Relaxed structures: Fm-3m YP(100) on Pm-3m BaSnO3(100)

1 cell of YP(100) on 1 of BaSnO3(100), with [01-1] along [010]; the film is strained by +2.9% and +2.9% in the plane and −0.5% along its normal. The learned potential PET-MAD placed the film on the substrate, for up to three pairs of terminations. DFT then relaxed up to 6 Å on each side of the interface, with the rest of the substrate held and the rest of the film rigid, and the same atoms of each slab alone.

The interface (5 Ba, 15 O, 5 P, 5 Sn and 5 Y atoms), relaxed in r2SCAN+rVV10:
35
Lattice="4.1233 0 0 0 4.1233 0 0 0 46.08" pbc="T T F"
O 2.059 2.06 6.974
Ba 0.001 4.122 7.098
O 0 2.06 9.034
Sn 2.061 2.059 9.012
O 2.062 4.122 9.034
O 2.061 2.062 11.083
Ba 4.121 4.12 11.112
O 2.062 0 13.147
O 0 2.062 13.147
Sn 2.062 2.062 13.147
Ba 0 0 15.208
O 2.062 2.062 15.208
O 2.062 0 17.27
O 0 2.062 17.27
Sn 2.062 2.062 17.27
Ba 0 0 19.331
O 2.062 2.062 19.331
O 2.063 0.001 21.396
O 0 2.062 21.396
Sn 2.062 2.062 21.39
Ba 0 0.001 23.449
O 2.06 2.063 23.448
O 2.09 0.002 25.543
O 0.002 2.057 25.542
Sn 2.062 2.063 25.51
Y 4.093 0.009 27.571
P 2.041 2.069 27.997
P 4.1 0.009 30.581
Y 2.039 2.07 30.686
Y 4.1 0.009 33.446
P 2.038 2.071 33.446
P 4.096 0.01 36.247
Y 2.039 2.073 36.279
Y 4.1 0.013 38.979
P 2.039 2.073 39.099

The strained slab of Fm-3m YP(100) alone (5 P and 5 Y atoms), relaxed in r2SCAN+rVV10:
10
Lattice="4.1233 0 0 0 4.1233 0 0 0 25.6" pbc="T T F"
P 2.033 2.081 7.143
Y 4.095 0.019 7.266
P 4.096 0.019 9.994
Y 2.034 2.08 9.974
Y 4.096 0.018 12.8
P 2.034 2.08 12.8
P 4.092 0.019 15.602
Y 2.035 2.082 15.634
Y 4.096 0.022 18.334
P 2.035 2.082 18.453

The interface (5 Ba, 15 O, 5 P, 5 Sn and 5 Y atoms), relaxed in r2SCAN+rVV10:
35
Lattice="4.1233 0 0 0 4.1233 0 0 0 46.08" pbc="T T F"
Sn 2.06 2.06 6.828
O 4.122 2.059 6.809
O 2.064 4.122 6.809
Ba 4.122 4.12 8.8
O 2.062 2.061 8.854
O 0.001 2.061 10.91
Sn 2.062 2.06 10.916
O 2.064 4.122 10.911
Ba 0 0 12.971
O 2.062 2.062 12.971
O 2.062 0 15.032
O 0 2.062 15.032
Sn 2.062 2.062 15.032
Ba 0 0 17.094
O 2.062 2.062 17.094
O 2.062 0 19.156
O 0 2.062 19.156
Sn 2.062 2.062 19.156
Ba 0 0 21.174
O 2.062 2.062 21.224
O 2.062 0.001 23.242
O 0 2.063 23.242
Sn 2.062 2.062 23.298
Ba 0.001 0.001 25.093
O 2.062 2.063 25.418
Y 2.063 2.064 27.875
P 0.001 0.003 28.057
Y 0.002 0.003 30.822
P 2.064 2.065 30.773
P 0.002 0.003 33.615
Y 2.064 2.065 33.615
Y 0.003 0.006 36.449
P 2.06 2.066 36.417
Y 2.064 2.069 39.149
P 0.003 0.006 39.268

The slab of Pm-3m BaSnO3(100) alone (5 Ba, 15 O and 5 Sn atoms), relaxed in r2SCAN+rVV10:
25
Lattice="4.1233 0 0 0 4.1233 0 0 0 32" pbc="T T F"
O 4.122 2.059 6.739
O 2.064 4.122 6.739
Sn 2.06 2.06 6.758
Ba 4.122 4.12 8.73
O 2.062 2.061 8.784
O 0.001 2.061 10.84
Sn 2.062 2.06 10.846
O 2.064 4.122 10.841
Ba 0 0 12.9
O 2.062 2.062 12.9
O 2.062 0 14.962
O 0 2.062 14.962
Sn 2.062 2.062 14.962
Ba 0 0 17.024
O 2.062 2.062 17.024
O 2.062 0 19.085
O 0 2.062 19.085
Sn 2.062 2.062 19.085
Ba 4.123 0 21.124
O 2.062 2.062 21.144
O 2.062 0.001 23.193
O 0 2.063 23.193
Sn 2.062 2.062 23.222
Ba 4.12 0.002 25.127
O 2.063 2.062 25.258
